Relaxed structures from a DFT study of an adlayer of CN on Ni/Si-terminated NiSi(111)

They can include metastable forms and reference structures, such as a clean host or a free molecule. Learned potentials proposed many of the starting structures, and made any amorphous part.

A slab (C16N16Ni42Si48), relaxed in rev-vdW-DF2 with the first 51 atoms held:
122
Lattice="12.2077 0 0 -3.6401 9.4845 0 0 0 25" pbc="T T F"
Si 10.925 0.632 6
Si 5.643 3.794 6
Si 0.36 6.955 6
Ni 10.224 2.833 6.214
Ni 4.942 5.995 6.214
Ni -0.341 9.156 6.214
Si 5.426 0.475 6.349
Si 0.144 3.637 6.349
Si 7.069 6.798 6.349
Si 1.746 1.488 6.425
Si 8.671 4.65 6.425
Si 3.389 7.811 6.425
Ni 3.874 2.291 6.56
Ni -1.409 5.453 6.56
Ni 5.516 8.614 6.56
Si 8.455 1.331 6.774
Si 3.172 4.492 6.774
Si -2.11 7.654 6.774
Ni 6.365 2.25 7.511
Ni 1.083 5.412 7.511
Ni 8.008 8.573 7.511
Ni -0.119 1.743 7.78
Ni 6.806 4.905 7.78
Ni 1.523 8.066 7.78
Si 9.998 2.662 8.517
Si 4.716 5.824 8.517
Si -0.567 8.985 8.517
Ni 2.372 1.702 8.731
Ni 9.297 4.863 8.731
Ni 4.015 8.025 8.731
Si 6.102 0.357 8.942
Si 4.499 2.505 8.866
Si 0.82 3.518 8.942
Si -0.783 5.667 8.866
Si 7.745 6.68 8.942
Si 6.142 8.828 8.866
Ni 8.229 1.16 9.077
Ni 2.947 4.321 9.077
Ni -2.336 7.483 9.077
Si 0.603 0.2 9.291
Si 7.528 3.361 9.291
Si 2.246 6.522 9.291
Ni 10.721 1.119 10.028
Ni 5.438 4.28 10.028
Ni 0.156 7.441 10.028
Ni 4.236 0.612 10.296
Ni -1.046 3.773 10.296
Ni 5.879 6.934 10.296
Si 2.147 1.531 11.033
Si 9.072 4.692 11.033
Si 3.789 7.854 11.033
Ni 6.718 0.549 11.163
Si 5.231 2.349 11.339
Ni 8.401 6.902 11.311
Si 8.816 1.35 11.42
Ni 1.353 3.775 11.351
Si 3.558 4.603 11.364
Si -0.214 5.605 11.403
Si 6.811 8.712 11.389
Ni 0.417 0.01 11.535
Ni 7.312 3.196 11.544
Ni 2.01 6.365 11.535
Si -1.635 7.734 11.684
Si -0.334 2.188 11.841
Si 1.323 8.605 11.768
Si 6.577 5.382 11.873
Ni 3.289 2.68 12.528
Ni 4.522 6.283 12.593
Ni 9.688 3.074 12.745
Ni 2.822 0.117 12.804
Ni 4.887 8.955 12.845
Ni -1.994 5.698 13.013
Ni 5.358 3.393 13.437
Ni 0.564 5.572 13.45
Ni 7.336 8.953 13.534
Si 8.223 6.579 13.594
Si 1.345 3.41 13.728
Si 2.648 6.433 13.803
Ni 1.034 8.021 13.805
Si 7.761 3.336 13.868
Si 9.56 1.128 14.039
Ni -0.454 1.88 14.087
C 6.446 2.127 14.239
Ni 6.373 5.398 14.201
N 3.924 2.314 14.271
Si 5.751 7.537 14.36
Si 3.196 8.843 14.439
C 3.108 3.354 14.54
N 8.616 8.025 14.517
Si 4.25 0.581 14.627
N 6.031 0.977 14.583
Si 10.534 4.032 14.616
Si 1.384 0.795 14.864
C -2.422 8.416 14.921
C 0.132 4.213 14.967
Si -1.386 6.844 15.106
N 0.366 6.792 15.123
C 7.657 4.308 15.461
Si 4.473 4.443 15.511
C 8.792 1.25 15.705
C 11.608 1.12 15.785
C 1.109 5.937 15.936
C 2.554 6.029 15.894
N 0.683 4.681 16.118
C 5.837 7.744 16.177
N 7.224 5.084 16.25
C 3.153 8.543 16.271
C 3.924 0.083 16.372
C 1.956 1.741 16.356
C 10.022 3.759 16.362
N 3.525 5.528 16.485
N 8.252 1.334 16.737
N -1.919 6.51 16.717
C 5.083 3.248 16.771
N 11.545 0.652 16.863
N 2.181 2.495 17.22
N 6.096 7.757 17.315
N -0.029 8.972 17.325
N 2.905 8.36 17.397
N 5.476 2.425 17.495
N 10.01 3.531 17.505
C -2.348 6.632 17.823

A slab (C16N16Ni42Si48), relaxed in rev-vdW-DF2 with the first 51 atoms held:
122
Lattice="12.2077 0 0 -3.6401 9.4845 0 0 0 25" pbc="T T F"
Si 10.925 0.632 6
Si 5.643 3.794 6
Si 0.36 6.955 6
Ni 10.224 2.833 6.214
Ni 4.942 5.995 6.214
Ni -0.341 9.156 6.214
Si 5.426 0.475 6.349
Si 0.144 3.637 6.349
Si 7.069 6.798 6.349
Si 1.746 1.488 6.425
Si 8.671 4.65 6.425
Si 3.389 7.811 6.425
Ni 3.874 2.291 6.56
Ni -1.409 5.453 6.56
Ni 5.516 8.614 6.56
Si 8.455 1.331 6.774
Si 3.172 4.492 6.774
Si -2.11 7.654 6.774
Ni 6.365 2.25 7.511
Ni 1.083 5.412 7.511
Ni 8.008 8.573 7.511
Ni -0.119 1.743 7.78
Ni 6.806 4.905 7.78
Ni 1.523 8.066 7.78
Si 9.998 2.662 8.517
Si 4.716 5.824 8.517
Si -0.567 8.985 8.517
Ni 2.372 1.702 8.731
Ni 9.297 4.863 8.731
Ni 4.015 8.025 8.731
Si 6.102 0.357 8.942
Si 4.499 2.505 8.866
Si 0.82 3.518 8.942
Si -0.783 5.667 8.866
Si 7.745 6.68 8.942
Si 6.142 8.828 8.866
Ni 8.229 1.16 9.077
Ni 2.947 4.321 9.077
Ni -2.336 7.483 9.077
Si 0.603 0.2 9.291
Si 7.528 3.361 9.291
Si 2.246 6.522 9.291
Ni 10.721 1.119 10.028
Ni 5.438 4.28 10.028
Ni 0.156 7.441 10.028
Ni 4.236 0.612 10.296
Ni -1.046 3.773 10.296
Ni 5.879 6.934 10.296
Si 2.147 1.531 11.033
Si 9.072 4.692 11.033
Si 3.789 7.854 11.033
Ni 6.693 0.522 11.206
Ni 8.385 6.874 11.151
Ni 1.406 3.768 11.33
Si 8.8 1.406 11.373
Si 5.226 2.336 11.392
Si -0.144 5.579 11.447
Si -1.661 7.666 11.393
Si 6.732 8.724 11.433
Ni 7.314 3.221 11.508
Si 3.617 4.513 11.511
Ni 2.049 6.304 11.58
Ni -3.275 9.438 11.632
Si -0.316 2.198 11.782
Si 6.604 5.446 11.827
Si 1.261 8.577 11.866
Ni 4.526 6.386 12.621
Ni -0.864 9.391 12.608
Ni 3.327 2.505 12.666
Ni 9.707 3.178 12.706
Ni -1.926 5.872 12.949
Ni 4.856 9.119 12.914
Ni 5.331 3.861 13.159
Si 8.322 6.906 13.409
Ni 0.578 5.606 13.648
N 8.873 8.591 13.601
Ni 7.2 9.354 13.618
Si 1.339 3.542 13.699
Si 7.755 3.473 13.797
Si 2.58 6.809 13.787
Ni -0.471 2.134 14.032
Ni 0.872 8.203 14.045
Si 9.349 1.419 14.129
Ni 6.61 5.613 14.106
N 6.339 2.496 14.237
C -2.137 8.941 14.22
Si -1.286 4.273 14.348
Si 5.847 7.668 14.33
C 3.046 3.178 14.53
Si 3.198 9.148 14.485
C 5.977 1.351 14.647
N 3.013 1.774 14.554
Si -1.593 7.271 14.869
Si 4.312 0.681 15.047
Si 1.354 1.167 15.047
Si 4.533 4.11 15.288
C 11.342 0.869 15.4
C 7.736 4.426 15.382
C 0.917 4.979 15.365
C 3.197 6.265 15.466
N -0.033 7.532 15.723
C 8.726 1.567 15.856
C 10.488 4.161 16.126
N 3.878 5.541 16.101
N 7.291 5.198 16.165
N -2.651 7.055 16.233
C 5.84 7.79 16.157
C 3.171 8.655 16.277
N 11.416 0.336 16.458
N 1.092 4.653 16.483
C 1.466 1.62 16.822
C 5.227 3.315 16.781
C 4.194 0.572 16.872
N 8.268 1.613 16.929
C 0.231 7.257 16.879
N 10.241 3.989 17.254
C 9.037 7.081 17.307
N 5.928 7.756 17.32
N 2.919 8.241 17.342
N 5.697 3.03 17.807
N 1.474 2.07 17.896
N 4.054 0.445 18.021

A slab (C16N16Ni42Si48), relaxed in rev-vdW-DF2 with the first 51 atoms held:
122
Lattice="12.2077 0 0 -3.6401 9.4845 0 0 0 25" pbc="T T F"
Si 10.925 0.632 6
Si 5.643 3.794 6
Si 0.36 6.955 6
Ni 10.224 2.833 6.214
Ni 4.942 5.995 6.214
Ni -0.341 9.156 6.214
Si 5.426 0.475 6.349
Si 0.144 3.637 6.349
Si 7.069 6.798 6.349
Si 1.746 1.488 6.425
Si 8.671 4.65 6.425
Si 3.389 7.811 6.425
Ni 3.874 2.291 6.56
Ni -1.409 5.453 6.56
Ni 5.516 8.614 6.56
Si 8.455 1.331 6.774
Si 3.172 4.492 6.774
Si -2.11 7.654 6.774
Ni 6.365 2.25 7.511
Ni 1.083 5.412 7.511
Ni 8.008 8.573 7.511
Ni -0.119 1.743 7.78
Ni 6.806 4.905 7.78
Ni 1.523 8.066 7.78
Si 9.998 2.662 8.517
Si 4.716 5.824 8.517
Si -0.567 8.985 8.517
Ni 2.372 1.702 8.731
Ni 9.297 4.863 8.731
Ni 4.015 8.025 8.731
Si 6.102 0.357 8.942
Si 4.499 2.505 8.866
Si 0.82 3.518 8.942
Si -0.783 5.667 8.866
Si 7.745 6.68 8.942
Si 6.142 8.828 8.866
Ni 8.229 1.16 9.077
Ni 2.947 4.321 9.077
Ni -2.336 7.483 9.077
Si 0.603 0.2 9.291
Si 7.528 3.361 9.291
Si 2.246 6.522 9.291
Ni 10.721 1.119 10.028
Ni 5.438 4.28 10.028
Ni 0.156 7.441 10.028
Ni 4.236 0.612 10.296
Ni -1.046 3.773 10.296
Ni 5.879 6.934 10.296
Si 2.147 1.531 11.033
Si 9.072 4.692 11.033
Si 3.789 7.854 11.033
Ni 6.68 0.515 11.177
Ni 8.391 6.908 11.216
Ni 1.394 3.771 11.25
Si 8.805 1.337 11.362
Si 3.595 4.624 11.374
Ni 0.389 0.026 11.544
Si 5.195 2.345 11.497
Ni 7.313 3.161 11.542
Si -0.139 5.595 11.463
Si 6.795 8.701 11.497
Ni 2.003 6.349 11.633
Si -1.642 7.774 11.559
Si -0.309 2.206 11.733
Si 6.506 5.37 11.829
Si 1.172 8.584 11.86
Ni 3.269 2.766 12.569
Ni 4.429 6.383 12.626
Ni 9.657 3.086 12.672
Ni -2.027 5.69 12.743
Ni 2.816 0.191 12.803
Ni 4.851 9.066 12.921
Ni 6.551 1.48 13.393
Si 8.213 6.615 13.461
Si 1.14 3.55 13.632
Ni 7.314 9.063 13.699
Si 7.706 3.512 13.811
Ni 0.277 5.73 13.824
Ni -0.491 1.957 13.923
Si 2.464 6.666 13.891
Si 9.433 1.291 14.107
Ni 6.337 5.462 14.08
Ni 0.946 8.339 14.069
Si -1.355 4.139 14.3
N 8.802 8.009 14.302
N 3.961 2.864 14.421
C 2.874 3.663 14.365
Si 5.721 7.591 14.408
Si 4.35 1.112 14.485
Si 3.145 9.012 14.478
Si 1.457 0.902 14.625
C -2.272 8.482 14.7
C 6.591 2.243 15.037
Si 4.452 4.537 15.067
Si -1.031 7.16 15.247
C 7.839 4.63 15.3
C 11.581 0.897 15.457
C 0.693 5.131 15.528
C 3.086 6.342 15.599
C 9.073 1.359 15.898
N 7.479 5.504 16.025
N 0.397 7.954 15.965
C 10.432 3.943 16.066
N 4.365 1.093 16.216
C 1.794 1.729 16.24
N 6.627 2.617 16.16
C 5.791 7.778 16.223
C 3.229 9.109 16.306
N 11.68 0.286 16.464
N 0.88 4.805 16.641
N -1.925 6.668 16.64
N 3.368 6.406 16.74
C 4.603 4.191 16.868
N 8.952 1.355 17.056
C 0.711 7.779 17.128
N 1.769 2.318 17.247
N 10.229 3.762 17.199
C 4.365 1.073 17.408
N 6.03 7.806 17.366
N 3.072 9.095 17.461
C -2.564 6.711 17.645
N 4.708 4.029 18.018

A slab (C16N16Ni42Si48), relaxed in rev-vdW-DF2 with the first 51 atoms held:
122
Lattice="12.2077 0 0 -3.6401 9.4845 0 0 0 25" pbc="T T F"
Si 10.925 0.632 6
Si 5.643 3.794 6
Si 0.36 6.955 6
Ni 10.224 2.833 6.214
Ni 4.942 5.995 6.214
Ni -0.341 9.156 6.214
Si 5.426 0.475 6.349
Si 0.144 3.637 6.349
Si 7.069 6.798 6.349
Si 1.746 1.488 6.425
Si 8.671 4.65 6.425
Si 3.389 7.811 6.425
Ni 3.874 2.291 6.56
Ni -1.409 5.453 6.56
Ni 5.516 8.614 6.56
Si 8.455 1.331 6.774
Si 3.172 4.492 6.774
Si -2.11 7.654 6.774
Ni 6.365 2.25 7.511
Ni 1.083 5.412 7.511
Ni 8.008 8.573 7.511
Ni -0.119 1.743 7.78
Ni 6.806 4.905 7.78
Ni 1.523 8.066 7.78
Si 9.998 2.662 8.517
Si 4.716 5.824 8.517
Si -0.567 8.985 8.517
Ni 2.372 1.702 8.731
Ni 9.297 4.863 8.731
Ni 4.015 8.025 8.731
Si 6.102 0.357 8.942
Si 4.499 2.505 8.866
Si 0.82 3.518 8.942
Si -0.783 5.667 8.866
Si 7.745 6.68 8.942
Si 6.142 8.828 8.866
Ni 8.229 1.16 9.077
Ni 2.947 4.321 9.077
Ni -2.336 7.483 9.077
Si 0.603 0.2 9.291
Si 7.528 3.361 9.291
Si 2.246 6.522 9.291
Ni 10.721 1.119 10.028
Ni 5.438 4.28 10.028
Ni 0.156 7.441 10.028
Ni 4.236 0.612 10.296
Ni -1.046 3.773 10.296
Ni 5.879 6.934 10.296
Si 2.147 1.531 11.033
Si 9.072 4.692 11.033
Si 3.789 7.854 11.033
Ni 6.682 0.521 11.174
Ni 1.396 3.766 11.248
Ni 8.376 6.893 11.258
Si 8.811 1.333 11.351
Si 3.594 4.605 11.383
Ni 0.389 0.015 11.544
Si 5.16 2.351 11.482
Ni 7.277 3.138 11.54
Si -0.138 5.594 11.467
Si 6.798 8.693 11.497
Ni 2.002 6.35 11.631
Si -1.648 7.76 11.563
Si -0.31 2.202 11.732
Si 6.562 5.39 11.811
Si 1.197 8.591 11.861
Ni 3.261 2.759 12.608
Ni 9.663 3.076 12.645
Ni 4.422 6.376 12.596
Ni -2.027 5.693 12.739
Ni 2.842 0.185 12.786
Ni 4.854 9.081 12.913
Ni 6.413 1.335 13.44
Si 1.125 3.564 13.618
Si 8.297 6.489 13.707
Ni 7.287 9.051 13.701
Si 7.646 3.276 13.769
Ni 0.272 5.761 13.836
Ni -0.503 1.96 13.924
Si 2.465 6.626 13.896
Ni 6.252 5.374 14.016
Si 9.437 1.298 14.114
Ni 0.996 8.378 14.075
Si -1.351 4.143 14.281
Si 5.696 7.535 14.328
N 8.801 8.058 14.26
C 2.847 3.673 14.385
N 3.914 2.854 14.496
Si 3.222 8.913 14.533
Si 1.459 0.932 14.577
Si 4.29 1.106 14.595
C -2.271 8.519 14.666
C 6.469 2.119 15.074
Si 4.436 4.511 15.148
C 7.762 4.493 15.159
Si -1.02 7.209 15.24
N 7.914 5.672 15.413
C 11.575 0.916 15.469
C 0.619 5.162 15.557
C 3.064 6.281 15.612
C 9.057 1.343 15.904
C 10.352 3.97 16.028
N 0.413 8.001 15.964
N 6.63 2.729 16.085
C 1.81 1.723 16.21
C 5.834 7.577 16.153
C 4.374 1.094 16.449
C 3.293 9.036 16.357
N 11.636 0.275 16.459
N 0.774 4.805 16.665
N -1.898 6.736 16.651
N 3.282 6.348 16.769
C 4.598 4.188 16.952
N 8.922 1.336 17.06
N 10.036 3.829 17.142
C 0.729 7.796 17.122
N 1.768 2.32 17.212
N 6.142 7.461 17.274
N 3.165 9.013 17.516
N 4.45 1.121 17.61
C -2.53 6.771 17.661
N 4.791 4.104 18.099
